Relaxed structures from a DFT study of a free-standing (001) film of 7 cation layers cut from brookite (Pbca) TiO2; indexed on a 9.2 × 5.4 × 5.1 Å cell, bare

They can include metastable forms, forms that only their symmetry keeps from distorting, and reference structures, such as a clean host or a free molecule. Many lattices were held, and may come from another functional. Learned potentials proposed many of the starting structures, and made any amorphous part.

A film (56 O and 28 Ti atoms), relaxed in r2SCAN+rVV10:
84
Lattice="5.4414 0 0 0 9.1668 0 0 0 32" pbc="T T F"
O 0.854 1.749 6.994
O 3.575 2.824 6.993
O 4.965 6.547 7.383
O 2.244 7.194 7.383
Ti 4.682 1.615 7.778
Ti 1.962 2.959 7.777
O 3.833 0.108 8.397
O 1.112 4.466 8.396
Ti 1.05 6.343 8.404
Ti 3.77 7.398 8.404
O 4.877 2.21 9.447
O 2.156 2.364 9.446
O 2.774 6.481 9.717
O 0.053 7.258 9.717
Ti 3.283 1.089 10.424
Ti 0.562 3.486 10.423
O 4.67 4.656 10.534
O 1.951 9.083 10.537
O 4.67 0.108 11.206
O 1.948 4.466 11.206
Ti 3.419 5.725 11.352
Ti 0.697 8.015 11.352
O 3.297 2.078 11.995
O 0.577 2.494 11.992
O 4.829 6.694 12.327
O 2.109 7.047 12.327
Ti 4.924 1.143 12.904
Ti 2.202 3.43 12.903
O 3.543 4.675 13.083
O 0.823 9.065 13.084
O 3.541 0.074 13.781
O 0.82 4.5 13.781
Ti 4.913 5.797 13.982
Ti 2.193 7.942 13.983
O 4.848 2.104 14.542
O 2.128 2.472 14.545
O 3.327 6.685 14.894
O 0.607 7.054 14.895
Ti 3.233 1.159 15.43
Ti 0.512 3.416 15.432
O 4.62 4.666 15.654
O 1.9 9.076 15.654
O 4.62 0.083 16.347
O 1.899 4.492 16.347
Ti 3.233 5.742 16.57
Ti 0.512 8 16.568
O 3.327 2.102 17.107
O 0.607 2.47 17.105
O 4.848 6.688 17.458
O 2.128 7.056 17.456
Ti 4.913 1.214 18.018
Ti 2.193 3.358 18.017
O 3.541 4.657 18.219
O 0.82 9.083 18.22
O 3.543 0.092 18.917
O 0.823 4.482 18.917
Ti 4.924 5.727 19.096
Ti 2.202 8.013 19.097
O 4.829 2.111 19.673
O 2.109 2.464 19.674
O 3.297 6.662 20.006
O 0.577 7.078 20.008
Ti 3.419 1.142 20.648
Ti 0.697 3.432 20.648
O 4.67 4.692 20.795
O 1.949 9.049 20.794
O 4.67 0.073 21.466
O 1.952 4.5 21.464
Ti 3.283 5.672 21.576
Ti 0.562 8.069 21.577
O 2.774 1.898 22.284
O 0.053 2.675 22.283
O 4.877 6.793 22.554
O 2.157 6.948 22.554
Ti 1.05 1.76 23.597
Ti 3.77 2.815 23.596
O 3.833 4.692 23.604
O 1.113 9.049 23.604
Ti 4.683 6.198 24.223
Ti 1.963 7.542 24.223
O 4.965 1.964 24.617
O 2.244 2.611 24.617
O 0.855 6.332 25.006
O 3.576 7.408 25.007

A film (56 O and 28 Ti atoms), relaxed in r2SCAN+rVV10:
84
Lattice="5.4414 0 0 0 9.1668 0 0 0 32" pbc="T T F"
O 0.837 1.76 6.984
O 3.557 2.83 6.983
O 4.955 6.558 7.376
O 2.235 7.199 7.376
Ti 4.666 1.623 7.769
Ti 1.945 2.967 7.769
O 3.82 0.115 8.384
O 1.1 4.475 8.385
Ti 1.039 6.351 8.397
Ti 3.76 7.405 8.397
O 4.859 2.218 9.44
O 2.138 2.371 9.439
O 2.762 6.49 9.711
O 0.041 7.267 9.711
Ti 3.268 1.103 10.421
Ti 0.546 3.488 10.42
O 4.657 4.664 10.528
O 1.939 9.092 10.53
O 4.657 0.118 11.2
O 1.936 4.472 11.2
Ti 3.408 5.733 11.346
Ti 0.687 8.024 11.345
O 3.278 2.086 11.99
O 0.558 2.502 11.988
O 4.818 6.702 12.32
O 2.097 7.055 12.319
Ti 4.906 1.139 12.897
Ti 2.184 3.449 12.897
O 3.531 4.684 13.079
O 0.811 9.072 13.08
O 3.53 0.082 13.775
O 0.809 4.507 13.775
Ti 4.914 5.805 13.975
Ti 2.193 7.949 13.976
O 4.821 2.114 14.54
O 2.101 2.478 14.543
O 3.325 6.698 14.89
O 0.605 7.057 14.892
Ti 3.211 1.192 15.437
Ti 0.489 3.398 15.438
O 4.612 4.678 15.646
O 1.892 9.079 15.647
O 4.615 0.086 16.341
O 1.894 4.504 16.342
Ti 3.265 5.756 16.57
Ti 0.544 8.001 16.569
O 3.283 2.103 17.101
O 0.563 2.483 17.098
O 4.85 6.697 17.46
O 2.131 7.061 17.458
Ti 4.902 1.136 17.974
Ti 2.18 3.451 17.972
O 3.534 4.674 18.207
O 0.813 9.08 18.209
O 3.535 0.093 18.921
O 0.815 4.496 18.92
Ti 4.964 5.824 19.143
Ti 2.243 7.931 19.145
O 4.81 2.094 19.683
O 2.09 2.497 19.685
O 3.356 6.692 20.028
O 0.636 7.062 20.031
Ti 3.2 1.258 20.554
Ti 0.48 3.332 20.554
O 4.594 4.641 20.746
O 1.874 9.114 20.747
O 4.553 0.008 21.518
O 1.83 4.583 21.519
Ti 3.413 5.691 21.775
Ti 0.691 8.063 21.774
O 3.23 2.085 22.247
O 0.511 2.501 22.244
O 5.048 6.615 22.562
O 2.328 7.141 22.56
Ti 4.704 0.984 23.053
Ti 1.981 3.604 23.053
O 3.55 4.625 23.324
O 0.829 9.128 23.326
O 3.569 0.231 24.234
O 0.849 4.357 24.235
Ti 5.219 5.943 24.282
Ti 2.497 7.814 24.28
O 3.681 6.69 25.015
O 0.962 7.066 25.017

A film (56 O and 28 Ti atoms), relaxed in r2SCAN+rVV10:
84
Lattice="5.4414 0 0 0 9.1668 0 0 0 32" pbc="T T F"
O 3.671 2.105 6.992
O 0.952 2.478 6.99
Ti 5.209 1.355 7.725
Ti 2.487 3.23 7.726
O 3.565 4.811 7.774
O 0.845 8.94 7.774
O 3.548 0.042 8.68
O 0.826 4.54 8.677
Ti 4.705 5.563 8.95
Ti 1.983 8.187 8.95
O 5.042 2.031 9.443
O 2.322 2.555 9.446
O 3.23 6.668 9.757
O 0.511 7.082 9.76
Ti 3.406 1.111 10.234
Ti 0.685 3.473 10.235
O 4.552 4.589 10.487
O 1.829 9.164 10.486
O 4.593 0.057 11.257
O 1.873 4.529 11.255
Ti 3.201 5.839 11.446
Ti 0.481 7.914 11.446
O 3.35 2.107 11.973
O 0.629 2.477 11.97
O 4.809 6.677 12.317
O 2.09 7.079 12.315
Ti 4.96 1.229 12.857
Ti 2.24 3.356 12.855
O 3.534 4.675 13.083
O 0.814 9.079 13.084
O 3.535 0.093 13.789
O 0.813 4.493 13.786
Ti 4.919 5.717 14.02
Ti 2.197 8.035 14.022
O 4.835 2.116 14.541
O 2.115 2.473 14.543
O 3.295 6.693 14.897
O 0.575 7.058 14.9
Ti 3.248 1.197 15.441
Ti 0.526 3.391 15.441
O 4.618 4.672 15.656
O 1.897 9.084 15.656
O 4.618 0.088 16.345
O 1.897 4.5 16.344
Ti 3.247 5.781 16.559
Ti 0.526 7.974 16.558
O 3.295 2.11 17.103
O 0.575 2.475 17.099
O 4.835 6.7 17.459
O 2.115 7.057 17.457
Ti 4.919 1.134 17.98
Ti 2.197 3.452 17.978
O 3.535 4.677 18.211
O 0.814 9.077 18.213
O 3.534 0.092 18.917
O 0.814 4.496 18.916
Ti 4.96 5.813 19.144
Ti 2.24 7.94 19.145
O 4.81 2.094 19.683
O 2.09 2.496 19.685
O 3.35 6.691 20.027
O 0.629 7.061 20.03
Ti 3.201 1.257 20.554
Ti 0.481 3.331 20.553
O 4.593 4.641 20.744
O 1.873 9.113 20.745
O 4.551 0.007 21.513
O 1.829 4.582 21.514
Ti 3.406 5.695 21.766
Ti 0.685 8.057 21.765
O 3.23 2.086 22.243
O 0.51 2.5 22.24
O 5.042 6.615 22.557
O 2.322 7.14 22.554
Ti 4.705 0.982 23.05
Ti 1.982 3.605 23.05
O 3.547 4.627 23.32
O 0.826 9.125 23.322
O 3.565 0.23 24.226
O 0.845 4.357 24.227
Ti 5.21 5.941 24.276
Ti 2.488 7.815 24.273
O 3.673 6.691 25.007
O 0.953 7.064 25.01
